Relaxed surfaces of TiMnFe6In3GaO18 (P3)

Miller indices refer to the conventional cell with roughly a = 5.2 Å, c = 14.0 Å. A slab's termination, or an adsorbate's site, needn't be the most stable one. Unless it was free, the lattice is the bulk crystal's, which may come from another functional.

A (0001) slab (6 Fe, 1 Ga, 3 In, 1 Mn, 18 O and 1 Ti atoms, net moment 5 μB), relaxed in r2SCAN+U with the first 11 atoms held:
30
Lattice="5.1915 0 0 -2.5958 4.496 0 0 0 27.9238" pbc="T T F"
Mn 0 0 12.049
O 0.889 1.725 12.682
O -1.546 2.864 12.682
O 0.657 4.403 12.682
Fe 2.596 1.499 13.543
In 0 2.997 14.289
O 1.718 0.248 15.084
O 4.118 1.364 15.084
O 1.951 2.884 15.084
Fe 0 0 15.962
Fe 2.596 1.499 16.503
O 3.573 0.247 8.088
O 1.023 1.278 8.088
O 3.191 2.971 8.088
In 0 2.997 8.408
Ti 0 0 8.963
Fe 2.596 1.499 9.426
O -0.752 1.51 10.222
O 1.664 3.089 10.222
O -0.912 4.392 10.222
Fe 0 2.997 11.404
O 0.807 1.444 17.377
O -1.749 3.075 17.377
O 0.942 4.473 17.377
Fe 0 2.997 18.379
In 0 0 18.889
O -0.84 1.686 19.737
O 1.555 2.925 19.737
O -0.715 4.38 19.737
Ga 2.596 1.499 19.807

A (01-12) slab (18 Fe, 3 Ga, 9 In, 3 Mn, 54 O and 3 Ti atoms, net moment 15 μB), relaxed in r2SCAN+U with the first 30 atoms held:
90
Lattice="5.1915 0 0 0 16.5764 0 0 0 24.6669" pbc="T T F"
O 4.536 1.525 11.127
O 3.206 4.281 11.13
O 4.426 6.95 11.211
O 3.253 9.746 11.19
O 4.547 12.588 11.163
O 3.379 15.294 11.153
In 2.596 0.808 11.499
In 0 3.591 11.486
Fe 2.596 6.306 11.517
Mn 0 9.164 11.455
In 2.596 11.858 11.499
Fe 0 14.532 11.557
O 1.559 2.375 12.442
O 1.601 7.735 12.427
O 1.522 13.413 12.44
O 0.97 16.085 12.378
O 1.057 5.152 12.48
O 1.05 10.582 12.483
Ti 0 6.701 13.046
Ga 2.596 3.814 13.126
Fe 2.596 9.383 13.097
Fe 2.596 14.89 13.11
Fe 0 1.004 13.156
Fe 0 12.045 13.163
O 4.288 2.99 13.396
O 3.524 5.726 13.368
O 3.485 11.199 13.439
O 4.314 14.019 13.378
O 3.438 0.245 13.518
O 4.356 8.454 13.54
O 0.662 7.366 7.405
O 1.935 10.231 7.39
O 1.911 15.684 7.358
O 0.604 1.968 7.463
O 0.795 12.904 7.473
O 1.827 4.653 7.558
In 2.462 1.082 7.746
Mn 2.493 6.662 7.716
In 0.092 9.359 7.731
In 0.076 14.854 7.755
Fe 0.183 3.8 7.925
Fe 2.41 12.013 7.901
O 3.561 13.63 8.526
O 4.14 16.478 8.536
O 3.61 2.673 8.643
O 4.244 5.273 8.605
O 3.631 8.123 8.592
O 4.116 10.933 8.571
Ti 2.659 4.275 9.24
Ga 5.147 1.333 9.302
Fe 0.019 6.94 9.274
Fe 2.611 9.575 9.35
Fe 5.126 12.43 9.295
Fe 2.578 15.129 9.335
O 1.657 0.536 9.667
O 0.972 3.332 9.666
O 0.897 8.768 9.691
O 1.675 11.566 9.66
O 1.793 6.065 9.779
O 0.845 14.391 9.79
O 0.817 1.111 14.9
O 1.905 3.956 14.882
O 0.627 6.669 14.868
O 1.776 9.317 14.935
O 0.704 12.188 14.939
O 1.967 14.97 14.934
In 5.108 3.28 15.311
In 2.634 6.047 15.317
Fe 5.073 8.762 15.341
Mn 2.708 11.676 15.282
In 5.16 14.327 15.307
Fe 2.685 0.441 15.386
O 3.549 2.007 16.214
O 4.142 10.208 16.236
O 3.719 7.568 16.34
O 4.154 15.9 16.29
O 4.137 4.832 16.36
O 3.7 13.083 16.405
Ti 2.371 9.168 16.687
Fe 0.212 0.778 16.761
Fe 2.389 3.537 16.812
Ga 0.118 6.315 16.751
Fe 0.158 11.865 16.772
Fe 2.477 14.572 16.833
O 0.988 8.026 17.105
O 1.738 16.352 17.131
O 0.871 2.535 17.185
O 1.631 5.317 17.156
O 1.657 10.735 17.234
O 0.984 13.546 17.222

A (01-11) slab (18 Fe, 3 Ga, 9 In, 3 Mn, 54 O and 3 Ti atoms, net moment 15 μB), relaxed in r2SCAN+U with the first 35 atoms held:
90
Lattice="5.1915 0 0 -2.5958 14.6333 0 0 0 28.0341" pbc="T T F"
O 1.559 0.804 11.637
O -0.765 5.542 11.629
Fe 2.596 4.841 11.758
Fe 2.596 13.929 11.974
O 0.842 13.102 12.127
O 3.253 8.249 12.33
O 1.057 3.478 12.391
Mn 0 7.618 12.436
O 4.288 1.153 12.718
Ga 2.596 2.018 12.67
O 1.601 5.987 13.006
O -0.645 11.002 13.037
In 2.596 10.21 13.174
Ti 0 4.828 13.337
O 3.524 3.803 13.397
O -1.812 13.619 13.727
O 1.05 8.722 13.795
Fe 0 12.778 13.92
Fe 2.596 7.406 14.08
O -0.836 6.394 14.267
O 1.94 1.704 14.426
O 1.522 11.469 14.484
In 0 0.915 14.601
Fe 0 9.96 14.83
O 3.485 9.072 14.879
O 0.611 4.365 15.14
O 0.97 14.067 15.115
In 2.596 3.607 15.306
O -0.878 11.812 15.547
Fe 2.596 12.723 15.513
O 4.155 2.185 15.916
O 1.831 6.923 15.907
Fe 0 6.222 16.037
Fe 2.596 0.677 16.252
O -1.754 14.483 16.406
O 1.975 4.399 7.527
Fe 0.171 3.796 7.699
O 3.997 2.266 7.971
O 0.904 6.889 8.156
O -1.19 14.457 8.223
Mn 2.57 6.077 8.354
Ga 0.051 0.909 8.531
O 4.091 4.884 8.76
O 1.952 9.726 8.779
In 0.128 8.81 8.893
Ti 2.762 3.334 8.97
O 1.088 2.474 9.184
O 3.624 7.413 9.284
O 0.811 12.278 9.56
Fe 2.424 11.348 9.732
Fe 0.081 6.075 9.871
In -0.134 14.124 10
O 4.386 0.421 10.106
O 1.751 5.064 10.069
O -1.058 10.088 10.115
Fe 2.626 8.648 10.511
O 0.896 7.741 10.641
O 3.283 3.052 10.806
O -1.662 12.69 10.803
In 0.02 2.224 11.087
Fe -0.031 11.423 11.204
O 1.691 10.408 11.311
O 0.684 9.655 16.593
O 3.699 4.842 16.662
Mn 2.645 8.945 16.729
Ga -0.042 3.453 16.888
O 1.643 2.51 17.038
O -1.008 7.399 17.322
O 1.95 12.313 17.294
In -0.062 11.574 17.486
O 0.985 5.067 17.732
Ti 2.614 6.288 17.834
O 3.42 0.299 17.944
O -1.558 10.085 18.202
Fe 2.635 14.078 18.173
Fe 0.116 8.852 18.265
O 1.581 7.638 18.502
O 4.38 3.028 18.68
O -1.063 12.827 18.843
In 2.383 2.472 18.98
Fe 2.446 11.407 19.031
O 0.924 10.374 19.158
O 0.989 0.725 19.366
In -0.04 4.911 19.513
O 3.326 5.701 19.452
Fe 0.174 14.161 19.609
O 1.697 13.104 19.773
Fe -0.165 1.908 20.204
O 3.358 1.223 20.528
O 1.061 3.402 20.454

A (10-14) slab (24 Fe, 4 Ga, 12 In, 4 Mn, 72 O and 4 Ti atoms, net moment 18 μB), relaxed in r2SCAN+U with the first 54 atoms held:
120
Lattice="5.1915 0 0 0 22.7451 0 0 0 25.8185" pbc="T T F"
O 3.485 16.956 10.83
O 3.438 1.723 10.933
O 1.692 5.634 10.906
O 3.524 9.45 10.876
O 1.76 13.067 10.856
O 1.718 20.813 10.882
Fe 2.596 22.671 11.237
In 2.596 3.782 11.321
In 2.596 7.588 11.34
Fe 2.596 11.344 11.296
In 2.596 18.945 11.321
Mn 2.596 15.204 11.386
Fe 0 17.304 11.649
Fe 0 2.148 11.659
Ga 0 5.973 11.703
Fe 0 13.587 11.745
Fe 0 21.155 11.727
Ti 0 9.854 11.82
O 4.426 11.704 11.911
O 0.657 15.519 11.943
O 0.783 0.394 11.962
O 4.536 4.214 12.005
O 0.611 8.002 11.997
O 4.547 19.343 12.02
O 1.601 10.56 12.797
O 3.645 14.302 12.886
O 3.566 21.986 12.855
O 1.559 2.977 12.963
O 3.653 6.731 12.981
O 1.522 18.141 12.95
O 0.928 5.895 13.629
O 4.356 9.512 13.609
O 0.889 13.401 13.583
O 4.314 17.259 13.634
O 4.288 2.079 13.658
O 0.842 20.913 13.686
Fe 0 7.789 14.048
Fe 0 19.116 13.99
In 0 0.227 14.074
In 0 4.033 14.093
Mn 0 11.65 14.138
In 0 15.391 14.074
Fe 2.596 13.749 14.402
Fe 2.596 21.338 14.411
Ga 2.596 2.418 14.456
Fe 2.596 10.032 14.497
Fe 2.596 17.6 14.48
Ti 2.596 6.299 14.572
O 1.831 8.149 14.664
O 3.253 11.964 14.696
O 3.379 19.584 14.715
O 1.94 0.66 14.757
O 3.206 4.447 14.75
O 1.951 15.789 14.772
O 3.507 21.54 7.444
O 3.588 6.343 7.453
O 3.67 13.93 7.602
O 4.39 9.326 8.116
O 0.914 12.941 8.131
O 4.449 1.748 8.16
O 0.849 5.103 8.238
O 4.466 16.756 8.259
O 0.752 20.214 8.31
In 5.123 7.255 8.413
In 5.087 22.364 8.41
Fe 5.074 14.854 8.538
Fe 5.134 3.55 8.689
In 5.148 11.242 8.659
Mn 5.138 18.591 8.666
Fe 2.578 5.693 8.799
Fe 2.545 20.831 8.808
Ti 2.559 13.468 8.893
O 1.761 15.315 9.015
O 3.288 19 9.038
O 1.808 0.226 9.134
Fe 2.777 1.86 9.077
O 1.849 7.886 9.104
Ga 2.787 9.506 9.084
O 3.12 11.466 9.133
Fe 2.74 17.017 9.067
O 3.317 3.872 9.206
O 1.09 17.878 10.038
O 1.001 2.775 10.106
O 4.162 14.146 10.093
O 4.157 6.58 10.225
O 1.049 10.294 10.211
O 4.079 21.748 10.213
O 4.127 7.164 15.536
O 1.042 10.569 15.53
O 0.968 18.323 15.498
O 4.084 22.202 15.611
O 1.088 3.159 15.665
O 4.107 14.608 15.67
O 1.555 13.657 16.135
O 1.96 6.005 16.446
O 1.527 21.222 16.378
O 3.513 2.272 16.543
O 3.402 10.025 16.736
O 3.438 17.406 16.716
Mn 2.502 8.149 16.795
Fe 2.56 15.351 16.763
In 2.578 0.356 16.897
Fe 2.715 4.188 16.861
In 2.508 11.998 17.012
Fe 0.067 6.432 17.123
Fe 0.099 10.104 17.115
Fe 0.17 17.515 17.092
In 2.557 19.463 17.115
Ga 5.135 21.745 17.121
Fe 5.171 13.937 17.228
Ti 0.216 2.798 17.278
O 4.497 4.601 17.373
O 0.585 0.834 17.533
O 0.64 8.324 17.543
O 0.812 15.745 17.513
O 0.538 11.809 17.836
O 3.437 13.731 17.934
O 3.651 21.211 17.99
O 0.892 18.818 18.139
O 1.562 3.454 18.211
